Relaxed structures: P21/m Ir4Si5(001) on P-6m2 WC(10-11)

2 cells of Ir4Si5(001) on 4 of WC(10-11), with [100] along [1-210]; the film is strained by +4.9% and −1.4% in the plane and −0.9% along its normal. The learned potential PET-MAD placed the film on the substrate, for up to three pairs of terminations. DFT then relaxed up to 6 Å on each side of the interface, with the rest of the substrate held and the rest of the film rigid, and the same atoms of each slab alone.

The interface (28 C, 16 Ir, 20 Si and 28 W atoms), relaxed in r2SCAN+rVV10:
92
Lattice="-5.8098 0 0 0 -7.5774 0 0 0 38.4" pbc="T T F"
C -2.908 -4.632 7.244
C -0.003 -4.632 7.244
C -4.36 -0.844 7.244
C -1.455 -0.844 7.244
W -4.355 -6.181 7.53
W -1.45 -6.181 7.53
W -5.808 -2.392 7.53
W -2.903 -2.392 7.53
C -2.905 -6.72 9.086
C -0.001 -6.72 9.086
C -4.358 -2.931 9.086
C -1.453 -2.931 9.086
W -2.906 -4.554 9.379
W -0.001 -4.554 9.379
W -4.358 -0.765 9.379
W -1.453 -0.765 9.379
C -4.359 -5.065 10.982
C -1.454 -5.065 10.982
C -2.906 -1.276 10.982
C -0.001 -1.276 10.982
W -2.905 -6.676 11.286
W 0 -6.676 11.286
W -4.357 -2.887 11.286
W -1.452 -2.887 11.286
C -4.357 -7.184 12.864
C -1.453 -7.184 12.864
C -2.905 -3.395 12.864
C 0 -3.395 12.864
W -4.357 -5.011 13.178
W -1.453 -5.011 13.178
W -2.905 -1.223 13.178
W 0 -1.223 13.178
C -0.003 -5.514 14.749
C -4.353 -1.729 14.748
C -2.907 -5.514 14.754
C -1.456 -1.729 14.75
W -1.459 -7.13 15.048
W -4.359 -7.128 15.053
W -5.809 -3.345 15.058
W -2.902 -3.344 15.054
C -1.449 -3.848 16.63
C -2.904 -0.064 16.639
C -0.014 -0.041 16.598
C -4.353 -3.842 16.656
W -4.341 -1.678 16.934
W -1.467 -1.674 16.946
W -2.905 -5.473 16.956
W -0.019 -5.457 16.95
C -4.38 -6.006 18.539
C -1.483 -5.931 18.471
C -5.757 -2.201 18.532
C -2.914 -2.149 18.452
W -5.798 -0.011 18.705
W -4.339 -3.815 18.817
W -1.548 -3.769 18.786
W -2.887 -0.022 18.872
Ir -4.982 -1.868 20.552
Ir -4.623 -6.023 20.655
Si -0.382 -4.185 20.923
Si -1.013 -0.237 20.914
Si -3.162 -4.105 21.316
Si -3.376 -0.302 21.679
Si -0.225 -2.204 22.628
Si -0.179 -6.046 22.652
Ir -1.457 -4.137 23.072
Ir -3.753 -2.277 23.14
Ir -1.487 -0.341 23.189
Ir -3.731 -6.013 23.27
Si -4.967 -4.116 24.251
Si -4.926 -0.346 24.275
Si -2.15 -2.229 25.028
Si -2.13 -6.003 25.08
Ir -4.397 -6.004 25.922
Ir -0.913 -4.112 25.898
Ir -4.397 -2.215 25.922
Ir -0.913 -0.323 25.898
Si -3.183 -4.109 26.762
Si -3.183 -0.32 26.762
Si -0.357 -5.998 27.564
Si -0.357 -2.209 27.564
Ir -1.623 -4.101 28.573
Ir -1.623 -0.312 28.573
Ir -3.844 -5.989 28.725
Ir -3.844 -2.2 28.725
Si -5.109 -4.094 29.164
Si -5.109 -0.305 29.164
Si -1.922 -5.995 30.186
Si -1.922 -2.207 30.186
Si -4.871 -5.984 30.974
Si -4.871 -2.196 30.974
Ir -0.448 -4.089 31.131
Ir -0.448 -0.301 31.131

The strained slab of P21/m Ir4Si5(001) alone (16 Ir and 20 Si atoms), relaxed in r2SCAN+rVV10:
36
Lattice="-5.8098 0 0 0 -7.5774 0 0 0 24" pbc="T T F"
Ir -4.917 -6.121 6.766
Ir -4.917 -2.333 6.766
Si -0.502 -4.227 6.902
Si -0.502 -0.438 6.902
Si -3.45 -4.226 7.719
Si -3.45 -0.437 7.719
Si -0.259 -6.12 8.728
Si -0.259 -2.332 8.728
Ir -1.51 -4.226 9.156
Ir -1.51 -0.437 9.156
Ir -3.764 -6.121 9.341
Ir -3.764 -2.332 9.341
Si -5.024 -4.227 10.35
Si -5.024 -0.438 10.35
Si -2.195 -6.123 11.153
Si -2.195 -2.334 11.153
Ir -4.463 -6.122 12.015
Ir -0.979 -4.23 11.991
Ir -4.463 -2.333 12.015
Ir -0.979 -0.441 11.991
Si -3.249 -4.227 12.856
Si -3.249 -0.438 12.856
Si -0.423 -6.116 13.658
Si -0.423 -2.327 13.658
Ir -1.689 -4.219 14.667
Ir -1.689 -0.43 14.667
Ir -3.91 -6.107 14.819
Ir -3.91 -2.318 14.819
Si -5.175 -4.212 15.257
Si -5.175 -0.423 15.257
Si -1.988 -6.113 16.28
Si -1.988 -2.325 16.28
Si -4.937 -6.102 17.067
Si -4.937 -2.314 17.067
Ir -0.514 -4.207 17.224
Ir -0.514 -0.419 17.224

The interface (28 C, 16 Ir, 20 Si and 28 W atoms), relaxed in r2SCAN+rVV10:
92
Lattice="-5.8098 0 0 0 -7.5774 0 0 0 38.4" pbc="T T F"
C -2.908 -4.632 7.233
C -0.003 -4.632 7.233
C -4.36 -0.844 7.233
C -1.455 -0.844 7.233
W -4.355 -6.181 7.519
W -1.45 -6.181 7.519
W -5.808 -2.392 7.519
W -2.903 -2.392 7.519
C -2.905 -6.72 9.075
C -0.001 -6.72 9.075
C -4.358 -2.931 9.075
C -1.453 -2.931 9.075
W -2.906 -4.554 9.368
W -0.001 -4.554 9.368
W -4.358 -0.765 9.368
W -1.453 -0.765 9.368
C -4.359 -5.065 10.971
C -1.454 -5.065 10.971
C -2.906 -1.276 10.971
C -0.001 -1.276 10.971
W -2.905 -6.676 11.275
W 0 -6.676 11.275
W -4.357 -2.887 11.275
W -1.452 -2.887 11.275
C -4.357 -7.184 12.854
C -1.453 -7.184 12.854
C -2.905 -3.395 12.854
C 0 -3.395 12.854
W -4.357 -5.011 13.167
W -1.453 -5.011 13.167
W -2.905 -1.223 13.167
W 0 -1.223 13.167
C -2.901 -5.519 14.741
C 0 -5.52 14.737
C -4.361 -1.732 14.739
C -1.454 -1.726 14.748
W -4.355 -7.131 15.045
W -1.454 -7.135 15.039
W -2.905 -3.339 15.046
W -0.002 -3.342 15.039
C -4.359 -3.832 16.6
C -1.452 -3.845 16.627
C -2.907 -0.06 16.633
C -0.001 -0.063 16.613
W -5.809 -5.464 16.92
W -2.89 -5.467 16.928
W -4.376 -1.679 16.929
W -1.455 -1.676 16.955
C -1.431 -5.957 18.369
C -4.33 -5.978 18.487
C -2.944 -2.184 18.473
C -0.014 -2.152 18.483
W -5.776 -7.568 18.771
W -2.789 -7.573 18.815
W -4.47 -3.792 18.757
W -1.504 -3.826 18.841
Si -3.834 -5.844 20.307
Si -3.438 -2.142 20.284
Si -0.401 -4.218 20.991
Si -0.793 -0.602 20.992
Ir -4.203 -0.29 21.446
Ir -1.783 -6.112 21.488
Ir -4.036 -4.061 21.706
Ir -1.742 -2.529 21.773
Si -5.335 -5.968 22.7
Si -5.325 -2.183 22.738
Si -2.518 -0.284 23.426
Si -2.466 -4.085 23.621
Ir -1.275 -6.012 24.304
Ir -4.764 -0.274 24.28
Ir -4.76 -4.071 24.383
Ir -1.261 -2.137 24.4
Si -3.533 -5.987 25.233
Si -3.541 -2.157 25.241
Si -0.697 -4.081 26.026
Si -0.697 -0.292 26.026
Ir -1.919 -5.973 27.073
Ir -4.189 -4.073 27.114
Ir -1.919 -2.184 27.073
Ir -4.189 -0.285 27.114
Si -5.434 -5.967 27.654
Si -5.434 -2.179 27.654
Si -2.294 -4.076 28.646
Si -2.294 -0.288 28.646
Si -5.002 -4.07 29.43
Si -5.002 -0.281 29.43
Ir -0.637 -5.964 29.761
Ir -0.637 -2.175 29.761
Ir -3.107 -4.072 30.812
Ir -3.107 -0.283 30.812
Si -4.453 -5.965 31.111
Si -4.453 -2.176 31.111

The strained slab of P21/m Ir4Si5(001) alone (16 Ir and 20 Si atoms), relaxed in r2SCAN+rVV10:
36
Lattice="-5.8098 0 0 0 -7.5774 0 0 0 24" pbc="T T F"
Si -3.668 -6.021 6.654
Si -3.668 -2.233 6.654
Si -0.643 -4.126 7.381
Si -0.643 -0.337 7.381
Ir -4.172 -4.127 7.899
Ir -4.172 -0.338 7.899
Ir -1.812 -6.02 7.985
Ir -1.812 -2.232 7.985
Si -5.387 -6.021 9.055
Si -5.387 -2.232 9.055
Si -2.53 -4.127 9.814
Si -2.53 -0.338 9.814
Ir -1.306 -6.022 10.697
Ir -4.806 -4.127 10.667
Ir -1.306 -2.233 10.697
Ir -4.806 -0.339 10.667
Si -3.573 -6.021 11.553
Si -3.573 -2.233 11.553
Si -0.742 -4.128 12.355
Si -0.742 -0.339 12.355
Ir -1.964 -6.02 13.402
Ir -4.234 -4.12 13.443
Ir -1.964 -2.231 13.402
Ir -4.234 -0.332 13.443
Si -5.48 -6.014 13.982
Si -5.48 -2.226 13.982
Si -2.339 -4.123 14.975
Si -2.339 -0.335 14.975
Si -5.047 -4.117 15.759
Si -5.047 -0.328 15.759
Ir -0.682 -6.011 16.09
Ir -0.682 -2.222 16.09
Ir -3.152 -4.119 17.141
Ir -3.152 -0.331 17.141
Si -4.498 -6.012 17.44
Si -4.498 -2.223 17.44

The interface (28 C, 16 Ir, 20 Si and 28 W atoms), relaxed in r2SCAN+rVV10:
92
Lattice="-5.8098 0 0 0 -7.5774 0 0 0 38.4" pbc="T T F"
C -2.908 -4.632 7.096
C -0.003 -4.632 7.096
C -4.36 -0.844 7.096
C -1.455 -0.844 7.096
W -4.355 -6.181 7.382
W -1.45 -6.181 7.382
W -5.808 -2.392 7.382
W -2.903 -2.392 7.382
C -2.905 -6.72 8.939
C -0.001 -6.72 8.939
C -4.358 -2.931 8.939
C -1.453 -2.931 8.939
W -2.906 -4.554 9.231
W -0.001 -4.554 9.231
W -4.358 -0.765 9.231
W -1.453 -0.765 9.231
C -4.359 -5.065 10.834
C -1.454 -5.065 10.834
C -2.906 -1.276 10.834
C -0.001 -1.276 10.834
W -2.905 -6.676 11.138
W 0 -6.676 11.138
W -4.357 -2.887 11.138
W -1.452 -2.887 11.138
C -4.357 -7.184 12.717
C -1.453 -7.184 12.717
C -2.905 -3.395 12.717
C 0 -3.395 12.717
W -4.357 -5.011 13.031
W -1.453 -5.011 13.031
W -2.905 -1.223 13.031
W 0 -1.223 13.031
C -5.805 -5.515 14.604
C -2.909 -5.515 14.602
C -4.357 -1.726 14.603
C -1.453 -1.723 14.597
W -4.357 -7.136 14.908
W -1.454 -7.13 14.911
W -5.804 -3.343 14.902
W -2.906 -3.341 14.905
C -1.441 -3.831 16.435
C -4.361 -3.841 16.502
C -2.913 -0.051 16.518
C 0 -0.055 16.474
W -5.798 -5.466 16.804
W -2.926 -5.468 16.794
W -4.353 -1.687 16.807
W -1.443 -1.665 16.798
C -4.347 -5.931 18.332
C -5.789 -2.155 18.304
C -1.496 -5.986 18.358
C -2.89 -2.184 18.409
W -1.506 -3.789 18.526
W -5.717 -0.007 18.619
W -4.379 -3.787 18.741
W -2.907 -0.006 18.696
Ir -2.185 -5.675 20.608
Si -0.489 -3.972 20.625
Ir -2.398 -2.319 20.655
Si -1.202 -0.302 20.683
Ir -4.711 -0.249 21.523
Ir -4.393 -3.999 21.837
Si -0.204 -5.902 22.127
Si -0.251 -2.13 22.159
Si -2.808 -5.862 22.887
Si -2.83 -2.146 22.962
Si -5.481 -0.216 23.834
Si -5.509 -4.019 23.934
Ir -0.932 -5.923 24.424
Ir -0.921 -2.099 24.437
Ir -3.228 -0.208 24.376
Ir -3.226 -4.023 24.479
Si -4.484 -5.907 25.529
Si -4.484 -2.118 25.529
Si -1.661 -3.989 26.322
Si -1.661 -0.2 26.322
Ir -0.436 -5.884 27.206
Ir -3.93 -3.985 27.169
Ir -0.436 -2.095 27.206
Ir -3.93 -0.196 27.169
Si -2.706 -5.885 28.083
Si -2.706 -2.097 28.083
Si -5.644 -3.998 28.873
Si -5.644 -0.209 28.873
Ir -3.347 -4.017 29.875
Ir -3.347 -0.229 29.875
Ir -1.035 -5.894 29.965
Ir -1.035 -2.106 29.965
Si -4.541 -5.909 30.479
Si -4.541 -2.121 30.479
Si -1.514 -3.999 31.32
Si -1.514 -0.211 31.32

The strained slab of P21/m Ir4Si5(001) alone (16 Ir and 20 Si atoms), relaxed in r2SCAN+rVV10:
36
Lattice="-5.8098 0 0 0 -7.5774 0 0 0 24" pbc="T T F"
Si -0.45 -4.088 6.436
Si -0.977 -0.299 6.691
Ir -2.027 -5.774 6.87
Ir -2.027 -2.401 6.869
Ir -4.398 -4.087 7.917
Ir -4.633 -0.298 7.922
Si -0.134 -5.933 8.243
Si -0.134 -2.241 8.243
Si -2.842 -5.995 9.023
Si -2.842 -2.182 9.022
Si -5.491 -4.088 10.015
Si -5.536 -0.3 10.035
Ir -0.939 -5.969 10.562
Ir -3.213 -4.09 10.595
Ir -0.939 -2.209 10.562
Ir -3.224 -0.301 10.568
Si -4.46 -5.982 11.654
Si -4.46 -2.194 11.654
Si -1.637 -4.064 12.447
Si -1.637 -0.276 12.447
Ir -0.412 -5.96 13.331
Ir -3.906 -4.061 13.293
Ir -0.412 -2.171 13.331
Ir -3.906 -0.272 13.293
Si -2.682 -5.961 14.207
Si -2.682 -2.172 14.207
Si -5.62 -4.073 14.998
Si -5.62 -0.285 14.998
Ir -3.323 -4.093 16
Ir -3.323 -0.304 16
Ir -1.011 -5.97 16.09
Ir -1.011 -2.181 16.09
Si -4.517 -5.985 16.603
Si -4.517 -2.196 16.603
Si -1.49 -4.075 17.445
Si -1.49 -0.287 17.445
